Relaxed surfaces of Si4Ho14As13 (P-3m1)

Miller indices refer to the conventional cell with roughly a = 4.0 Å, c = 51.0 Å. A slab's termination, or an adsorbate's site, needn't be the most stable one. Unless it was free, the lattice is the bulk crystal's, which may come from another functional.

A (0 1 -1 10) slab (52 As, 56 Ho and 16 Si atoms), relaxed in r2SCAN:
124
Lattice="4.05 0 0 0 61.799 0 0 0 25.3365" pbc="T T F"
Si 2.025 59.387 8.073
As 2.025 43.06 8.246
As 2.025 47.142 8.233
As 2.025 51.219 8.22
As 2.025 55.288 8.206
As 2.025 6.381 8.291
As 2.025 14.478 8.332
As 2.025 18.557 8.317
As 2.025 22.64 8.304
As 2.025 26.724 8.292
As 2.025 30.809 8.28
As 2.025 34.893 8.269
As 2.025 38.977 8.257
Si 2.025 2.214 8.428
As 2.025 10.414 8.354
Ho 0 32.852 8.447
Ho 0 36.936 8.435
Ho 0 41.019 8.424
Ho 0 45.1 8.413
Ho 0 49.177 8.402
Ho 0 53.242 8.396
Ho 0 57.275 8.404
Ho 0 4.461 8.45
Ho 0 8.442 8.546
Ho 0 12.465 8.529
Ho 0 16.526 8.501
Ho 0 20.602 8.484
Ho 0 24.684 8.471
Ho 0 28.768 8.459
Si 0 60.479 8.593
Si 0 1.004 8.908
Si 2.025 3.044 10.678
Ho 2.025 55.337 11.147
Ho 2.025 59.456 11.096
Si 0 61.775 11.083
Si 0 4.147 11.238
Ho 2.025 6.323 11.234
Ho 2.025 18.568 11.249
Ho 2.025 22.65 11.235
Ho 2.025 26.733 11.223
Ho 2.025 30.817 11.211
As 0 32.86 11.249
Ho 2.025 34.902 11.2
As 0 36.944 11.238
Ho 2.025 38.986 11.188
As 0 41.028 11.226
Ho 2.025 43.069 11.177
As 0 45.113 11.215
Ho 2.025 47.153 11.164
As 0 49.2 11.202
Ho 2.025 51.24 11.153
As 0 53.297 11.189
As 0 57.41 11.178
Ho 2.025 10.389 11.305
As 0 12.427 11.319
Ho 2.025 14.484 11.268
As 0 16.519 11.301
As 0 20.606 11.286
As 0 24.691 11.273
As 0 28.776 11.261
As 0 8.316 11.354
Si 2.025 1.034 11.894
Si 0 4.937 13.442
As 2.025 51.252 14.035
As 2.025 55.344 14.017
Ho 0 57.381 14.031
As 2.025 59.455 13.982
Si 2.025 1.825 14.098
As 2.025 14.474 14.148
As 2.025 18.57 14.134
As 2.025 22.658 14.122
As 2.025 26.743 14.11
Ho 0 28.785 14.148
As 2.025 30.827 14.099
Ho 0 32.869 14.136
As 2.025 34.911 14.087
Ho 0 36.954 14.125
As 2.025 38.995 14.075
Ho 0 41.037 14.113
As 2.025 43.08 14.064
Ho 0 45.121 14.101
As 2.025 47.165 14.05
Ho 0 49.203 14.087
Ho 0 53.287 14.069
Ho 0 61.448 14.102
Ho 0 8.315 14.241
As 2.025 10.361 14.159
Ho 0 12.434 14.189
Ho 0 16.531 14.184
Ho 0 20.618 14.172
Ho 0 24.702 14.16
Si 2.025 5.996 14.253
Si 0 2.928 14.659
Si 2.025 4.968 16.428
Si 2.025 7.292 16.743
Ho 2.025 51.245 16.835
Ho 2.025 55.306 16.807
Ho 2.025 59.328 16.791
Ho 2.025 1.511 16.886
Si 0 3.758 16.909
Ho 2.025 10.496 16.933
Ho 2.025 14.529 16.941
Ho 2.025 18.594 16.934
Ho 2.025 22.671 16.924
Ho 2.025 26.752 16.913
Ho 2.025 30.835 16.901
Ho 2.025 34.919 16.89
Ho 2.025 39.003 16.878
Ho 2.025 43.087 16.866
Ho 2.025 47.168 16.852
As 0 41.046 17.045
As 0 45.131 17.033
As 0 49.214 17.02
As 0 53.293 17.005
As 0 57.357 16.983
As 0 61.39 17.046
As 0 12.483 17.13
As 0 16.552 17.116
As 0 20.629 17.103
As 0 24.711 17.091
As 0 28.794 17.079
As 0 32.878 17.067
As 0 36.962 17.056
Si 0 8.384 17.263

A (0 1 -1 10) slab with Si6 beyond the crystal's formula (52 As, 56 Ho and 22 Si atoms), relaxed in r2SCAN:
130
Lattice="4.05 0 0 0 61.799 0 0 0 29.9258" pbc="T T F"
Si 2.025 2.018 8.053
Si 0 0.79 8.593
Si 2.025 61.294 8.734
Si 2.025 2.944 10.26
As 0 8.35 10.273
As 0 12.427 10.29
As 0 16.506 10.346
As 0 20.59 10.396
As 0 24.678 10.444
Si 0 4.223 10.55
Ho 2.025 10.426 10.455
Ho 2.025 14.484 10.497
Ho 2.025 18.557 10.547
As 0 28.767 10.49
As 0 32.857 10.535
Ho 2.025 6.394 10.553
Ho 2.025 22.637 10.595
Ho 2.025 26.722 10.64
As 0 36.949 10.579
As 0 41.041 10.623
Ho 2.025 30.81 10.685
Ho 2.025 34.901 10.729
As 0 45.134 10.667
As 0 49.227 10.714
Ho 2.025 38.992 10.773
Ho 2.025 43.084 10.818
As 0 53.319 10.763
As 0 57.411 10.817
Si 0 61.695 10.825
Ho 2.025 47.174 10.864
Ho 2.025 51.262 10.912
Ho 2.025 55.342 10.964
Ho 2.025 59.392 11.011
Si 2.025 1.035 11.665
Si 0 4.929 12.834
Ho 0 8.358 13.174
As 2.025 10.337 13.248
Ho 0 12.4 13.228
As 2.025 14.42 13.297
Ho 0 16.478 13.277
As 2.025 18.51 13.348
Ho 0 20.561 13.328
Si 2.025 6.111 13.389
As 2.025 22.599 13.396
Ho 0 24.646 13.375
As 2.025 26.688 13.442
Ho 0 28.734 13.42
As 2.025 30.779 13.487
Ho 0 32.824 13.465
As 2.025 34.87 13.531
Ho 0 36.916 13.509
As 2.025 38.961 13.574
Ho 0 41.007 13.552
As 2.025 43.052 13.619
Ho 0 45.098 13.597
Ho 0 49.187 13.644
As 2.025 47.144 13.665
As 2.025 51.238 13.712
Ho 0 53.276 13.694
As 2.025 55.336 13.762
Ho 0 57.366 13.752
As 2.025 59.448 13.82
Ho 0 61.464 13.808
Si 2.025 1.874 13.87
Si 0 3.087 14.299
Si 2.025 6.866 15.627
Si 0 8.079 16.056
Ho 2.025 10.288 16.118
As 0 12.304 16.106
Ho 2.025 14.386 16.174
As 0 16.416 16.163
Ho 2.025 18.476 16.232
As 0 20.514 16.213
Ho 2.025 22.565 16.282
As 0 24.608 16.261
Ho 2.025 26.654 16.329
As 0 28.7 16.307
Ho 2.025 30.745 16.373
As 0 32.791 16.351
Ho 2.025 34.836 16.417
As 0 36.883 16.395
As 0 40.973 16.439
Si 0 3.842 16.537
Ho 2.025 38.928 16.461
Ho 2.025 43.018 16.505
As 0 45.064 16.484
As 0 49.153 16.53
Ho 2.025 47.106 16.551
Ho 2.025 51.191 16.598
As 0 53.242 16.578
Ho 2.025 55.274 16.648
As 0 57.332 16.629
Ho 2.025 59.352 16.698
As 0 61.415 16.678
Ho 2.025 1.595 16.752
Si 2.025 5.024 17.092
Si 0 8.918 18.261
Ho 0 12.36 18.915
Ho 0 16.41 18.962
Ho 0 20.49 19.014
Si 2.025 10.058 19.101
As 2.025 14.341 19.109
Ho 0 24.578 19.062
Ho 0 28.668 19.108
As 2.025 18.433 19.163
As 2.025 22.525 19.212
Ho 0 32.76 19.153
Ho 0 36.851 19.197
Ho 0 40.942 19.241
As 2.025 26.618 19.258
As 2.025 30.711 19.303
As 2.025 34.803 19.347
Ho 0 45.03 19.285
Ho 0 49.115 19.331
Ho 0 3.559 19.373
Si 2.025 5.73 19.376
As 2.025 38.895 19.391
As 2.025 42.985 19.436
Ho 0 53.195 19.379
Ho 0 57.268 19.429
As 2.025 47.074 19.482
As 2.025 51.162 19.53
Ho 0 61.326 19.471
As 2.025 55.246 19.58
As 2.025 59.325 19.635
As 2.025 1.604 19.653
Si 0 7.009 19.666
Si 0 10.458 21.192
Si 2.025 9.163 21.332
Si 0 7.935 21.873

A (0 1 -1 10) slab with Si8 beyond the crystal's formula (52 As, 56 Ho and 24 Si atoms), relaxed in r2SCAN:
132
Lattice="4.05 0 0 0 61.799 0 0 0 31.1121" pbc="T T F"
Si 2.025 2.205 8.551
Si 2.025 59.495 8.567
Si 0 1.052 9.161
Si 0 60.497 9.314
Si 2.025 3.097 10.715
As 0 8.424 10.872
As 0 12.477 10.904
As 0 16.545 10.95
Ho 2.025 10.49 11.049
As 0 20.62 10.999
As 0 24.697 11.046
Ho 2.025 6.477 11.127
Ho 2.025 14.534 11.107
As 0 28.778 11.089
As 0 32.86 11.13
Si 0 4.331 11.159
Ho 2.025 18.59 11.154
Ho 2.025 22.659 11.198
Ho 2.025 26.736 11.242
As 0 36.945 11.17
As 0 41.031 11.21
Ho 2.025 30.817 11.283
Ho 2.025 34.9 11.323
As 0 45.118 11.251
As 0 49.204 11.296
As 0 53.287 11.343
Ho 2.025 38.985 11.362
Ho 2.025 43.071 11.403
Ho 2.025 47.157 11.446
As 0 57.35 11.43
Si 0 0.036 11.457
Ho 2.025 51.238 11.493
Ho 2.025 55.307 11.543
Ho 2.025 59.337 11.515
Si 2.025 1.2 12.16
Si 0 4.945 13.459
Ho 0 8.392 13.769
As 2.025 10.377 13.838
Ho 0 12.448 13.839
As 2.025 14.459 13.904
Ho 0 16.512 13.893
Ho 0 20.584 13.934
Si 2.025 6.141 13.989
As 2.025 18.54 13.952
As 2.025 22.621 13.999
Ho 0 24.663 13.978
As 2.025 26.703 14.043
Ho 0 28.745 14.021
As 2.025 30.787 14.085
Ho 0 32.829 14.061
As 2.025 34.871 14.125
Ho 0 36.914 14.101
Ho 0 40.999 14.141
As 2.025 38.956 14.164
As 2.025 43.041 14.205
Ho 0 45.084 14.182
As 2.025 47.127 14.248
Ho 0 49.17 14.227
As 2.025 51.215 14.295
Ho 0 53.258 14.273
As 2.025 55.311 14.347
Ho 0 57.348 14.325
Si 2.025 1.824 14.437
As 2.025 59.437 14.373
Ho 0 61.425 14.438
Si 0 3.052 14.878
Si 2.025 6.901 16.234
Si 0 8.129 16.675
Ho 2.025 10.327 16.674
As 0 12.315 16.739
Ho 2.025 14.404 16.787
As 0 16.441 16.765
Ho 2.025 18.494 16.839
As 0 20.537 16.818
Ho 2.025 22.582 16.885
As 0 24.625 16.864
Ho 2.025 26.668 16.93
As 0 28.711 16.907
As 0 32.796 16.948
Ho 2.025 30.753 16.972
Ho 2.025 34.839 17.011
As 0 36.881 16.987
As 0 40.965 17.027
Si 0 3.812 17.123
Ho 2.025 38.924 17.051
Ho 2.025 43.007 17.092
As 0 45.049 17.069
Ho 2.025 47.09 17.134
As 0 49.131 17.113
Ho 2.025 51.168 17.178
As 0 53.212 17.16
Ho 2.025 55.24 17.219
As 0 57.293 17.208
Ho 2.025 1.561 17.343
Ho 2.025 59.305 17.273
As 0 61.375 17.274
Si 2.025 5.008 17.653
Si 0 8.753 18.953
Ho 0 12.415 19.597
Ho 0 16.445 19.569
Ho 0 20.514 19.619
Si 2.025 9.917 19.655
As 2.025 14.402 19.682
Ho 0 24.595 19.666
Ho 0 28.681 19.709
As 2.025 18.465 19.769
As 2.025 22.548 19.816
Ho 0 32.767 19.75
Ho 0 36.852 19.789
Ho 0 40.936 19.829
As 2.025 26.635 19.861
As 2.025 30.721 19.902
As 2.025 34.807 19.942
Ho 0 45.016 19.871
Ho 0 49.093 19.914
Ho 0 3.476 19.985
Si 2.025 5.622 19.953
As 2.025 38.892 19.982
As 2.025 42.974 20.023
Ho 0 53.162 19.958
Ho 0 57.218 20.005
As 2.025 47.055 20.066
As 2.025 51.132 20.113
Ho 0 61.262 20.063
As 2.025 1.53 20.24
As 2.025 55.208 20.162
As 2.025 59.275 20.208
Si 0 6.856 20.397
Si 2.025 11.255 21.798
Si 2.025 8.901 21.951
Si 0 12.257 22.545
Si 0 7.748 22.561

A (0 1 -1 10) slab with As13Ho14 beyond the crystal's formula (52 As, 56 Ho and 12 Si atoms), relaxed in r2SCAN:
120
Lattice="4.05 0 0 0 61.799 0 0 0 24.3703" pbc="T T F"
As 2.025 10.442 7.572
As 2.025 14.53 7.591
As 2.025 18.614 7.634
As 2.025 6.365 7.662
As 2.025 22.698 7.676
As 2.025 26.782 7.717
Ho 0 8.477 7.805
Ho 0 12.516 7.77
Ho 0 16.583 7.793
Ho 0 20.66 7.831
As 2.025 30.866 7.758
As 2.025 34.951 7.798
As 2.025 39.035 7.838
Ho 0 24.74 7.871
Ho 0 28.823 7.911
As 2.025 43.12 7.878
As 2.025 47.206 7.916
Ho 0 32.907 7.951
Ho 0 36.99 7.992
Ho 0 41.074 8.032
As 2.025 51.292 7.952
As 2.025 55.385 7.99
Si 2.025 59.604 7.951
Ho 0 4.542 8.149
Ho 0 45.155 8.073
Ho 0 49.233 8.114
Ho 0 53.303 8.158
Ho 0 57.351 8.22
Si 0 60.59 8.68
Si 2.025 3.193 9.963
Ho 2.025 10.457 10.524
Ho 2.025 14.523 10.532
Ho 2.025 6.41 10.63
As 0 8.403 10.583
As 0 12.481 10.558
As 0 16.552 10.593
Ho 2.025 18.595 10.568
As 0 20.63 10.633
Ho 2.025 22.673 10.608
Ho 2.025 26.754 10.649
As 0 24.712 10.673
As 0 28.795 10.713
Ho 2.025 30.837 10.689
Ho 2.025 34.921 10.73
As 0 32.879 10.753
As 0 36.962 10.794
Ho 2.025 39.005 10.77
As 0 41.046 10.834
Ho 2.025 43.087 10.81
Si 0 61.666 10.77
Si 0 4.215 10.886
As 0 45.129 10.874
Ho 2.025 47.168 10.85
As 0 49.21 10.913
Ho 2.025 51.246 10.891
Ho 2.025 55.318 10.935
As 0 53.29 10.95
As 0 57.36 10.998
Ho 2.025 59.357 10.952
Si 2.025 1.145 11.192
Si 0 4.827 13.179
Ho 0 8.414 13.418
As 2.025 10.411 13.372
Ho 0 12.453 13.435
As 2.025 14.48 13.42
Si 2.025 1.757 13.484
Ho 0 16.525 13.479
As 2.025 18.56 13.457
Ho 0 20.603 13.52
As 2.025 22.642 13.497
As 2.025 26.725 13.537
Si 2.025 6.104 13.6
Ho 0 24.684 13.56
Ho 0 28.766 13.6
As 2.025 30.808 13.577
Ho 0 32.85 13.641
As 2.025 34.892 13.617
Ho 0 36.934 13.681
As 2.025 38.976 13.657
Ho 0 41.017 13.722
As 2.025 43.059 13.697
As 2.025 47.141 13.737
Ho 0 61.361 13.74
Ho 0 45.098 13.762
Ho 0 49.176 13.802
As 2.025 51.219 13.777
Ho 0 53.248 13.838
As 2.025 55.29 13.813
Ho 0 57.313 13.846
As 2.025 59.368 13.788
Si 0 2.779 14.408
Si 2.025 7.181 15.69
Ho 2.025 1.43 16.221
Ho 2.025 10.42 16.151
Ho 2.025 14.468 16.212
Ho 2.025 18.538 16.256
Ho 2.025 22.615 16.297
Ho 2.025 26.697 16.338
Si 0 8.167 16.419
As 0 12.385 16.381
As 0 16.479 16.419
Ho 2.025 30.78 16.379
Ho 2.025 34.864 16.419
As 0 20.565 16.455
As 0 24.651 16.493
As 0 28.736 16.532
Ho 2.025 38.948 16.459
Ho 2.025 43.031 16.499
Ho 2.025 47.111 16.539
As 0 32.82 16.572
As 0 36.905 16.613
Ho 2.025 51.188 16.577
Ho 2.025 55.255 16.6
Ho 2.025 59.294 16.565
As 0 40.989 16.653
As 0 45.073 16.694
As 0 49.156 16.736
As 0 61.406 16.708
As 0 53.241 16.779
As 0 57.329 16.798

A (0 1 -1 10) slab with As9Ho10Si4 beyond the crystal's formula (48 As, 52 Ho and 16 Si atoms), relaxed in r2SCAN:
116
Lattice="4.05 0 0 0 61.799 0 0 0 25.3365" pbc="T T F"
As 2.025 14.612 7.98
As 2.025 18.673 8.062
As 2.025 22.736 8.124
Ho 0 12.825 8.247
As 2.025 26.806 8.179
As 2.025 30.881 8.231
Ho 0 16.744 8.254
Ho 0 20.743 8.291
Ho 0 24.786 8.336
As 2.025 34.957 8.282
As 2.025 39.034 8.331
Si 2.025 2.147 8.354
Ho 0 28.848 8.384
Ho 0 32.92 8.432
As 2.025 43.111 8.383
As 2.025 47.184 8.438
Si 2.025 59.299 8.399
Ho 0 36.995 8.481
Ho 0 41.071 8.532
As 2.025 51.244 8.497
As 2.025 55.276 8.525
Ho 0 45.144 8.587
Ho 0 49.21 8.646
Ho 0 53.26 8.696
Ho 0 57.27 8.694
Si 0 0.983 8.946
Si 0 60.453 8.872
Si 2.025 3.011 10.54
Si 0 4.273 10.933
As 0 12.387 10.92
As 0 8.302 11.014
Ho 2.025 14.517 11.023
As 0 16.548 11.019
Ho 2.025 18.624 11.035
Ho 2.025 10.268 11.131
As 0 20.648 11.079
Ho 2.025 22.699 11.073
As 0 24.73 11.133
Ho 2.025 26.772 11.119
Si 0 0.033 11.228
Ho 2.025 6.316 11.229
As 0 28.807 11.184
Ho 2.025 30.846 11.166
As 0 32.884 11.234
Ho 2.025 34.922 11.215
As 0 36.961 11.283
Ho 2.025 38.999 11.263
As 0 41.038 11.334
Ho 2.025 43.074 11.314
As 0 45.117 11.389
Ho 2.025 47.151 11.366
As 0 49.203 11.447
Ho 2.025 51.236 11.418
Ho 2.025 55.348 11.444
Ho 2.025 59.498 11.363
As 0 53.306 11.5
As 0 57.411 11.469
Si 2.025 1.17 12.06
Si 0 4.802 13.277
As 2.025 14.465 13.837
As 2.025 10.36 13.867
Ho 0 12.423 13.893
Ho 0 16.535 13.919
As 2.025 18.568 13.89
As 2.025 22.653 13.948
Ho 0 8.273 13.974
Ho 0 20.62 13.97
Ho 0 24.697 14.023
As 2.025 26.732 14.002
Si 2.025 5.939 14.108
Ho 0 28.772 14.073
As 2.025 30.81 14.053
Ho 0 32.849 14.122
As 2.025 34.887 14.103
Ho 0 61.455 14.107
Ho 0 36.925 14.17
As 2.025 38.964 14.152
Ho 0 40.999 14.218
As 2.025 43.041 14.203
Ho 0 57.503 14.206
Ho 0 45.071 14.264
As 2.025 47.122 14.258
Ho 0 49.147 14.301
As 2.025 51.223 14.318
Ho 0 53.254 14.314
As 2.025 59.468 14.322
Si 2.025 1.699 14.403
As 2.025 55.384 14.417
Si 0 2.961 14.797
Si 2.025 4.989 16.391
Si 2.025 7.318 16.464
Ho 2.025 10.501 16.643
Ho 2.025 14.511 16.64
Ho 2.025 18.561 16.69
Ho 2.025 22.627 16.749
As 0 12.495 16.811
As 0 16.527 16.84
Ho 2.025 26.7 16.805
Si 0 8.471 16.937
As 0 20.587 16.898
Ho 2.025 30.776 16.856
Ho 2.025 34.851 16.905
Si 0 3.825 16.982
As 0 24.66 16.954
As 0 28.736 17.005
Ho 2.025 38.923 16.953
Ho 2.025 42.985 17
Ho 2.025 47.028 17.045
As 0 32.814 17.055
As 0 36.89 17.105
Ho 2.025 51.027 17.083
Ho 2.025 54.946 17.089
As 0 40.965 17.157
As 0 45.035 17.213
As 0 49.098 17.274
As 0 53.159 17.357

A (0 1 -1 10) slab with As7Ho8Si4 beyond the crystal's formula (46 As, 50 Ho and 16 Si atoms), relaxed in r2SCAN:
112
Lattice="4.05 0 0 0 61.799 0 0 0 25.3365" pbc="T T F"
As 2.025 18.722 7.94
As 2.025 22.78 8.051
As 2.025 26.84 8.137
Ho 0 16.932 8.197
Ho 0 20.85 8.23
As 2.025 30.909 8.213
Ho 0 24.847 8.294
As 2.025 34.983 8.286
Si 2.025 2.155 8.358
Ho 0 28.888 8.361
Ho 0 32.95 8.429
As 2.025 39.059 8.358
As 2.025 43.134 8.435
Si 2.025 59.303 8.401
Ho 0 37.02 8.499
As 2.025 47.201 8.519
Ho 0 41.093 8.574
As 2.025 51.244 8.582
As 2.025 55.268 8.563
Ho 0 45.162 8.657
Ho 0 49.219 8.734
Ho 0 53.256 8.749
Ho 0 57.268 8.697
Si 0 0.99 8.944
Si 0 60.462 8.862
Si 2.025 3.021 10.543
Si 0 4.282 10.938
As 0 12.37 10.87
As 0 16.472 10.864
As 0 8.312 11.029
Ho 2.025 14.342 11.025
Ho 2.025 18.604 10.981
As 0 20.637 10.994
Ho 2.025 22.712 11.024
Ho 2.025 10.316 11.123
As 0 24.737 11.081
Ho 2.025 26.787 11.086
Si 0 0.033 11.227
Ho 2.025 6.337 11.223
As 0 28.817 11.157
Ho 2.025 30.858 11.153
As 0 32.893 11.229
Ho 2.025 34.931 11.22
As 0 36.97 11.3
Ho 2.025 39.006 11.29
As 0 41.048 11.375
Ho 2.025 43.081 11.364
Ho 2.025 47.159 11.442
Ho 2.025 59.496 11.371
As 0 45.129 11.457
As 0 49.221 11.539
Ho 2.025 51.254 11.5
As 0 53.309 11.548
Ho 2.025 55.373 11.49
As 0 57.422 11.464
Si 2.025 1.172 12.052
Si 0 4.8 13.284
Ho 0 12.398 13.846
As 2.025 14.462 13.788
Ho 0 16.517 13.837
As 2.025 18.55 13.797
As 2.025 10.349 13.873
Ho 0 20.612 13.894
As 2.025 22.641 13.879
Ho 0 8.274 13.965
Ho 0 24.69 13.973
As 2.025 26.723 13.961
Ho 0 28.765 14.047
As 2.025 30.801 14.036
Si 2.025 5.939 14.109
Ho 0 32.839 14.116
As 2.025 34.877 14.107
Ho 0 61.434 14.113
Ho 0 36.913 14.184
As 2.025 38.954 14.179
Ho 0 57.455 14.213
Ho 0 40.984 14.25
As 2.025 43.034 14.256
Ho 0 45.059 14.313
As 2.025 47.134 14.343
Ho 0 53.429 14.312
As 2.025 59.459 14.307
Si 2.025 1.689 14.398
Ho 0 49.167 14.355
As 2.025 51.299 14.472
As 2.025 55.401 14.466
Si 0 2.951 14.794
Si 2.025 4.982 16.393
Si 2.025 7.309 16.474
Ho 2.025 10.503 16.639
Ho 2.025 14.515 16.587
Ho 2.025 18.552 16.602
Ho 2.025 22.609 16.679
As 0 12.503 16.774
As 0 16.527 16.754
As 0 20.57 16.818
Ho 2.025 26.678 16.762
Ho 2.025 30.75 16.837
Si 0 8.468 16.935
As 0 24.636 16.902
Ho 2.025 34.821 16.907
Si 0 3.817 16.979
As 0 28.711 16.979
Ho 2.025 38.882 16.975
Ho 2.025 42.924 17.042
As 0 32.788 17.051
As 0 36.862 17.123
Ho 2.025 46.921 17.106
Ho 2.025 50.839 17.14
As 0 40.931 17.2
As 0 44.991 17.285
As 0 49.049 17.397

A (0 1 -1 10) slab with Si4 beyond the crystal's formula (52 As, 56 Ho and 20 Si atoms), relaxed in r2SCAN:
128
Lattice="4.05 0 0 0 61.799 0 0 0 29.632" pbc="T T F"
Si 0 42.235 7.636
Si 2.025 42.995 8.638
Si 0 47.079 9.751
As 2.025 2.69 10.317
As 2.025 6.768 10.348
As 2.025 52.299 10.252
As 2.025 56.348 10.26
As 2.025 60.413 10.287
As 2.025 10.848 10.376
As 2.025 14.929 10.401
As 2.025 19.012 10.425
As 2.025 23.097 10.45
Si 2.025 48.234 10.374
Ho 0 54.348 10.397
Ho 0 0.656 10.478
Ho 0 4.728 10.507
Ho 0 8.805 10.535
As 2.025 27.183 10.476
As 2.025 31.268 10.505
As 2.025 35.35 10.539
Ho 0 50.319 10.478
Ho 0 58.396 10.451
Ho 0 12.886 10.561
Ho 0 16.969 10.585
Ho 0 21.053 10.61
Ho 0 25.138 10.635
As 2.025 39.417 10.595
Ho 0 41.418 10.644
Ho 0 29.223 10.663
Ho 0 33.304 10.694
Ho 0 37.373 10.73
Si 2.025 43.894 10.767
Si 0 45.169 11.221
Si 2.025 48.898 12.693
Ho 2.025 52.26 13.135
As 0 54.255 13.189
Ho 2.025 56.323 13.201
Ho 2.025 60.39 13.228
As 0 0.622 13.278
Ho 2.025 2.665 13.252
As 0 4.703 13.309
Ho 2.025 6.744 13.28
As 0 8.784 13.338
Ho 2.025 10.825 13.307
Ho 2.025 14.908 13.332
Si 0 50.046 13.342
As 0 58.34 13.251
As 0 12.867 13.364
As 0 16.95 13.388
Ho 2.025 18.992 13.357
As 0 21.034 13.412
Ho 2.025 23.077 13.381
As 0 25.118 13.437
Ho 2.025 27.162 13.407
Ho 2.025 31.247 13.436
As 0 29.203 13.465
As 0 33.291 13.497
Ho 2.025 35.335 13.467
As 0 37.386 13.532
Ho 2.025 39.428 13.489
As 0 41.505 13.53
Si 0 45.726 13.539
Ho 2.025 43.49 13.609
Si 2.025 46.952 14.033
Si 0 50.768 15.599
Ho 0 54.229 16.023
As 2.025 2.63 16.135
Si 2.025 51.994 16.093
As 2.025 56.215 16.102
Ho 0 58.292 16.143
As 2.025 60.334 16.1
Ho 0 0.586 16.165
Ho 0 4.674 16.196
As 2.025 6.718 16.167
Ho 0 8.759 16.225
As 2.025 10.803 16.194
As 2.025 14.887 16.22
As 2.025 18.971 16.244
Ho 0 12.844 16.251
Ho 0 16.928 16.275
Ho 0 21.013 16.3
As 2.025 23.054 16.268
Ho 0 25.096 16.325
As 2.025 27.137 16.294
As 2.025 31.218 16.323
Si 2.025 47.674 16.29
Ho 0 29.177 16.352
Ho 0 33.256 16.38
As 2.025 35.299 16.354
Ho 0 37.33 16.404
As 2.025 39.38 16.381
Ho 0 41.396 16.431
As 2.025 43.464 16.443
Ho 0 45.46 16.497
Si 0 48.822 16.939
Si 2.025 52.551 18.411
Ho 2.025 2.617 18.938
Si 0 53.825 18.865
Ho 2.025 60.347 18.902
Ho 2.025 6.698 18.969
Ho 2.025 10.783 18.997
Ho 2.025 14.868 19.022
Ho 2.025 18.952 19.046
Ho 2.025 56.302 18.988
As 0 58.303 19.037
As 0 0.571 19.093
As 0 4.653 19.126
Ho 2.025 23.034 19.071
Ho 2.025 27.115 19.097
Ho 2.025 31.193 19.125
As 0 8.738 19.156
As 0 12.824 19.182
As 0 16.908 19.207
As 0 20.991 19.231
Ho 2.025 35.265 19.154
Ho 2.025 39.324 19.181
Ho 2.025 43.371 19.235
Ho 2.025 47.401 19.154
As 0 25.073 19.256
As 0 29.153 19.284
As 0 33.231 19.315
As 0 37.306 19.345
Si 0 49.486 19.258
As 0 41.372 19.372
As 0 45.421 19.38
Si 2.025 50.641 19.881
Si 0 54.725 20.994
Si 2.025 55.484 21.996
